Relaxed structures from a DFT study of the aqueous half-reaction [CrF4(H2O)2]⁻ + e⁻ ⇌ [CrF4(H2O)]²⁻ + H2O

They can include metastable forms and fragments. Learned potentials proposed many of the starting structures.

A dissolved species (1 Cr and 4 F atoms, charge -2, quintet), relaxed in B3LYP-D4 in a continuum of water:
5
pbc="F F F"
Cr 0 0 0
F 0.335 0.347 1.904
F -0.35 -0.349 -1.901
F 0.406 -1.903 0.277
F -0.392 1.905 -0.28

A dissolved species with 12 outer waters (1 Cr, 4 F, 24 H and 12 O atoms, charge -2, quintet), relaxed in B3LYP-D4 in a continuum of water:
41
pbc="F F F"
Cr 0.233 0.489 0.34
F -0.226 -1.138 1.392
F 0.705 2.135 -0.704
F 0.788 -0.654 -1.23
F -0.341 1.641 1.871
O 2.28 3.999 0.258
H 3.154 3.878 -0.143
H 1.707 3.303 -0.157
O 1.991 2.631 2.686
H 1.07 2.327 2.501
H 2.186 3.222 1.924
O -1.547 -1.888 -1.876
H -1.634 -2.712 -1.343
H -0.645 -1.555 -1.677
O 2.698 0.32 1.292
H 3.295 0.581 0.575
H 2.599 1.133 1.842
O -2.74 -1.271 2.294
H -1.817 -1.279 1.95
H -2.886 -0.323 2.502
O -2.308 0.54 -0.696
H -2.075 1.185 -1.394
H -2.188 -0.34 -1.117
O 2.43 -2.71 -1.045
H 1.846 -1.92 -1.167
H 2.372 -3.196 -1.881
O 0.657 -3.568 0.952
H 1.331 -3.413 0.253
H 0.345 -2.652 1.17
O -1.658 -4.209 -0.329
H -0.791 -4.068 0.136
H -1.528 -5.003 -0.87
O -1.141 2.371 -2.523
H -1.401 3.281 -2.728
H -0.422 2.433 -1.842
O 0.531 0.397 -3.723
H 0.685 -0.001 -2.838
H -0.084 1.132 -3.526
O -2.809 1.527 2.744
H -1.867 1.611 2.443
H -2.795 1.762 3.683

A dissolved species with 12 outer waters (1 Cr, 4 F, 24 H and 12 O atoms, charge -2, quintet), relaxed in B3LYP-D4 in a continuum of water:
41
pbc="F F F"
Cr 0.282 -0.058 0.098
F -0.145 -1.931 0.659
F 0.952 1.748 -0.384
F 0.896 -0.735 -1.671
F -0.156 0.609 1.923
O -2.197 -2.652 -0.781
H -1.436 -2.518 -0.157
H -2.852 -3.184 -0.307
O 3.483 -1.05 -1.556
H 2.498 -0.981 -1.674
H 3.834 -1.329 -2.414
O -3.741 1.206 1.182
H -3.065 1.872 1.48
H -4.453 1.728 0.782
O 4.093 -2.611 0.713
H 3.286 -2.575 1.279
H 3.869 -2.083 -0.084
O -2.304 2.131 -2.583
H -3.245 2.321 -2.71
H -2.28 1.333 -1.997
O 1.829 -2.564 2.336
H 1.076 -2.408 1.717
H 1.85 -1.744 2.88
O -2.095 0.141 -0.74
H -2.327 -0.806 -0.856
H -2.714 0.478 -0.046
O -0.778 -2.152 -3.193
H -0.129 -1.617 -2.679
H -1.393 -2.464 -2.501
O 1.696 -0.094 3.651
H 0.969 0.219 3.054
H 1.299 -0.138 4.533
O -1.662 2.801 1.863
H -1.438 3.184 0.982
H -1.057 2.023 1.941
O -0.862 3.632 -0.679
H -0.124 2.977 -0.598
H -1.447 3.228 -1.357
O 3.625 1.62 -0.613
H 2.65 1.73 -0.521
H 3.714 0.713 -0.973

A dissolved species with 12 outer waters (1 Cr, 4 F, 26 H and 13 O atoms, charge -2, quintet), relaxed in B3LYP-D4 in a continuum of water:
44
pbc="F F F"
Cr -0.902 0.503 0.702
F -0.814 0.696 -1.277
F 0.54 1.857 0.923
F -0.994 0.31 2.69
F -2.571 -0.553 0.485
O 0.818 -1.321 0.827
H 1.378 -1.015 1.569
H 1.4 -1.474 0.045
O -0.519 -3.541 1.733
H -1.006 -3.124 2.478
H 0.045 -2.801 1.401
O 0.585 4.195 -0.253
H 1.47 4.562 -0.109
H 0.575 3.342 0.256
O 0.388 2.642 -2.535
H 0.485 3.311 -1.815
H -0.089 1.892 -2.091
O -0.538 -1.702 -2.405
H -1.062 -2.263 -1.785
H -0.669 -0.79 -2.051
O -2.142 -2.982 -0.499
H -2.386 -2.082 -0.172
H -1.6 -3.334 0.243
O -1.049 3.63 -4.656
H -0.518 3.276 -3.9
H -0.425 3.675 -5.395
O 1.562 -0.212 3.305
H 1.571 -0.891 3.995
H 0.61 0.027 3.195
O -4.249 -1.428 2.368
H -3.571 -1.723 3.007
H -3.695 -1.063 1.638
O 3.067 1.292 0.172
H 2.14 1.468 0.45
H 3.052 1.383 -0.805
O -1.807 -1.982 3.693
H -1.559 -2.025 4.628
H -1.484 -1.101 3.367
O 2.045 -1.853 -1.571
H 1.13 -1.876 -1.959
H 2.363 -2.767 -1.62
O 2.911 1.581 -2.638
H 2.008 1.99 -2.666
H 3.505 2.271 -2.968

A dissolved species with 12 outer waters (1 Cr, 4 F, 26 H and 13 O atoms, charge -2, quintet), relaxed in B3LYP-D4 in a continuum of water:
44
pbc="F F F"
Cr -0.175 0.646 0.298
F 0.303 0.85 -1.622
F 1.091 2.112 0.783
F -0.831 0.634 2.179
F -1.501 -0.747 -0.188
O 1.575 -1.096 0.768
H 2.223 -0.532 1.243
H 2.051 -1.475 -0.014
O 0.864 -2.754 2.816
H 1.139 -2.252 2.007
H 1.597 -3.361 2.996
O -4.031 -0.654 0.688
H -3.909 -0.157 1.525
H -3.116 -0.71 0.327
O 1.188 -1.009 -3.268
H 0.478 -1.683 -3.379
H 0.804 -0.313 -2.678
O -3.316 0.823 2.992
H -3.386 0.309 3.809
H -2.362 0.758 2.727
O 0.845 -0.206 4.061
H 0.907 -1.151 3.805
H 0.183 0.149 3.418
O -2.686 3.666 -2.995
H -1.712 3.554 -2.847
H -2.751 4.251 -3.764
O 2.771 -2.192 -1.428
H 3.684 -1.895 -1.562
H 2.247 -1.766 -2.16
O 2.843 0.843 2.363
H 2.263 1.431 1.823
H 2.243 0.513 3.07
O 0.751 4.527 -0.156
H 1.615 4.964 -0.194
H 0.927 3.636 0.245
O -0.009 3.311 -2.554
H 0.263 3.842 -1.77
H 0.115 2.377 -2.254
O -0.771 -3.202 -0.697
H -1.448 -3.78 -0.315
H -1.053 -2.279 -0.459
O -0.754 -3.003 -3.414
H -0.371 -3.811 -3.79
H -0.79 -3.167 -2.437
